Relaxed crystal structures

MnZrO3 (R3c), relaxed in r2SCANh:
{"group": "R3c", "cell": {"a": 5.389, "c": 14.414}, "sites": [["Mn", "6a", 0, 0, 0], ["Zr", "6a", 0, 0, 0.2161], ["O", "18b", 0.0429, 0.3549, 0.2824]]}

Gd5Y3O12 (C2), relaxed in r2SCAN:
{"group": "C2", "cell": {"a": 15.168, "b": 10.725, "c": 10.73, "beta": 134.95}, "sites": [["Y", "2a", 0, 0.4674, 0], ["Y", "2a", 0, 0.9686, 0], ["Gd", "2b", 0, 0.0299, 0.5], ["Gd", "2b", 0, 0.5331, 0.5], ["Gd", "4c", 0.2501, 0.0001, 0.4683], ["Y", "4c", 0.2508, -0.0005, 0.9682], ["Gd", "4c", 0.0309, 0.2494, 0.279], ["Gd", "4c", 0.5323, 0.2504, 0.7822], ["Y", "4c", 0.7516, 0.2496, 0.7531], ["Gd", "4c", 0.7501, 0.7502, 0.7512], ["O", "4c", 0.8791, 0.3499, 0.0187], ["O", "4c", 0.6223, 0.6487, 0.7653], ["O", "4c", 0.3778, 0.1541, 0.5168], ["O", "4c", 0.1192, 0.8504, 0.2578], ["O", "4c", 0.6533, 0.1091, 0.7837], ["O", "4c", 0.8493, 0.8935, 0.9798], ["O", "4c", 0.1509, 0.3906, 0.2779], ["O", "4c", 0.3496, 0.6094, 0.4792], ["O", "4c", 0.6128, 0.3787, 0.7108], ["O", "4c", 0.8914, 0.6183, 0.9903], ["O", "4c", 0.1094, 0.1203, 0.205], ["O", "4c", 0.3917, 0.8795, 0.4915]]}
